Relaxed structures: Fm-3m LiH(100) on Pm-3m PbTiO3(100)

2 cells of LiH(100) on 1 of PbTiO3(100), with [010] along [010]; the film is strained by −1.5% and −1.5% in the plane and +0.8% along its normal. The learned potential PET-MAD placed the film on the substrate, for up to three pairs of terminations. DFT then relaxed up to 6 Å on each side of the interface, with the rest of the substrate held and the rest of the film rigid, and the same atoms of each slab alone.

The interface (18 H, 18 Li, 15 O, 5 Pb and 5 Ti atoms), relaxed in r2SCAN+rVV10:
61
Lattice="3.9296 0 0 0 3.9296 0 0 0 50.4" pbc="T T F"
Pb 0.438 0.048 7.337
O 1.829 1.958 7.322
O 3.89 1.934 9.243
Ti 2.093 1.986 9.196
O 1.842 3.921 9.205
O 1.879 1.951 11.218
Pb 0.21 0.032 11.251
O 1.965 0 13.179
O 0 1.965 13.179
Ti 1.965 1.965 13.179
Pb 0 0 15.144
O 1.965 1.965 15.144
O 1.965 0 17.109
O 0 1.965 17.109
Ti 1.965 1.965 17.109
Pb 0 0 19.073
O 1.965 1.965 19.073
O 0.033 1.915 21.026
Ti 1.903 2.032 21.011
O 2.01 3.894 21.025
O 2.026 1.9 23.006
Pb 3.802 0.138 23.1
Ti 1.87 2.064 24.886
O 0.032 1.931 24.996
O 1.998 3.897 24.998
H 1.977 1.953 26.853
Li 1.986 0.01 27.023
Li 3.92 1.944 27.022
H 0.016 3.914 27.262
H 0.009 1.953 29.119
Li 0.012 3.918 29.087
H 1.977 3.921 29.119
Li 1.973 1.957 29.189
Li 0.011 1.953 31.13
H 1.976 1.954 31.128
H 0.012 3.918 31.138
Li 1.976 3.919 31.13
H 0.012 1.953 33.128
Li 1.977 1.953 33.128
Li 0.012 3.918 33.128
H 1.977 3.918 33.128
Li 0.012 1.953 35.139
H 1.977 1.953 35.139
H 0.012 3.918 35.139
Li 1.977 3.918 35.139
H 0.012 1.953 37.149
Li 1.977 1.953 37.149
Li 0.012 3.918 37.149
H 1.977 3.918 37.149
Li 0.012 1.953 39.16
H 1.977 1.953 39.16
H 0.012 3.918 39.16
Li 1.977 3.918 39.16
H 0.015 1.954 41.149
H 1.98 3.919 41.149
Li 1.977 1.953 41.151
Li 0.013 3.918 41.151
Li 0.016 1.953 43.082
H 1.981 1.953 43.144
H 0.016 3.918 43.144
Li 1.981 3.917 43.082

The strained slab of Fm-3m LiH(100) alone (18 H and 18 Li atoms), relaxed in r2SCAN+rVV10:
36
Lattice="3.9296 0 0 0 3.9296 0 0 0 30.24" pbc="T T F"
H 1.984 1.95 7.108
H 0.019 3.915 7.108
Li 0.019 1.95 7.155
Li 1.984 3.915 7.155
H 0.018 1.95 9.108
Li 1.983 1.95 9.104
Li 0.018 3.915 9.104
H 1.983 3.915 9.108
Li 0.017 1.95 11.1
H 1.982 1.95 11.102
H 0.017 3.915 11.102
Li 1.982 3.915 11.1
H 0.016 1.95 13.091
Li 1.981 1.95 13.091
Li 0.016 3.914 13.091
H 1.981 3.914 13.091
Li 0.016 1.95 15.101
H 1.981 1.95 15.101
H 0.016 3.914 15.101
Li 1.981 3.914 15.101
H 0.016 1.95 17.112
Li 1.981 1.95 17.112
Li 0.016 3.914 17.112
H 1.981 3.914 17.112
Li 0.016 1.95 19.123
H 1.981 1.95 19.123
H 0.016 3.914 19.123
Li 1.981 3.914 19.123
H 0.019 1.951 21.112
Li 1.981 1.95 21.114
Li 0.016 3.915 21.114
H 1.984 3.916 21.112
Li 0.02 1.949 23.045
Li 1.984 3.914 23.045
H 1.985 1.95 23.107
H 0.02 3.915 23.107

The interface (18 H, 18 Li, 15 O, 5 Pb and 5 Ti atoms), relaxed in r2SCAN+rVV10:
61
Lattice="3.9296 0 0 0 3.9296 0 0 0 50.4" pbc="T T F"
O 2.028 0.051 7.121
O 0.057 2.022 7.117
Ti 1.885 1.895 7.261
Pb 3.807 3.829 8.953
O 2.018 2.011 9.086
O 2.021 0.035 11.086
Ti 1.895 1.903 11.106
O 0.043 2.012 11.084
Pb 0 0 13.027
O 1.965 1.965 13.027
O 1.965 0 14.991
O 0 1.965 14.991
Ti 1.965 1.965 14.991
Pb 0 0 16.956
O 1.965 1.965 16.956
O 1.965 0 18.921
O 0 1.965 18.921
Ti 1.965 1.965 18.921
O 1.887 1.97 20.88
Pb 0.189 3.918 20.853
O 1.851 0.003 22.884
Ti 2.085 1.961 22.89
O 3.887 1.971 22.851
O 1.821 1.968 24.789
Pb 0.4 3.923 24.755
Li 1.88 1.965 26.785
H 1.76 0.002 27.128
H 3.783 1.968 27.248
Li 3.748 0.002 27.517
Li 1.797 0.003 29.335
H 3.764 0.003 29.328
Li 3.772 1.968 29.307
H 1.807 1.968 29.35
H 1.804 0.003 31.32
Li 3.767 0.003 31.338
Li 1.805 1.968 31.31
H 3.77 1.968 31.322
Li 1.805 0.003 33.318
H 3.77 0.003 33.318
H 1.805 1.968 33.318
Li 3.77 1.968 33.318
H 1.805 0.003 35.329
Li 3.77 0.003 35.329
Li 1.805 1.968 35.329
H 3.77 1.968 35.329
Li 1.805 0.003 37.34
H 3.77 0.003 37.34
H 1.805 1.968 37.34
Li 3.77 1.968 37.34
H 1.805 0.003 39.35
Li 3.77 0.003 39.35
Li 1.805 1.968 39.35
H 3.77 1.968 39.35
Li 1.806 0.003 41.341
H 3.773 0.004 41.34
H 1.808 1.969 41.34
Li 3.771 1.968 41.341
H 1.81 0.003 43.334
Li 3.774 0.003 43.272
Li 1.809 1.968 43.272
H 3.774 1.968 43.334
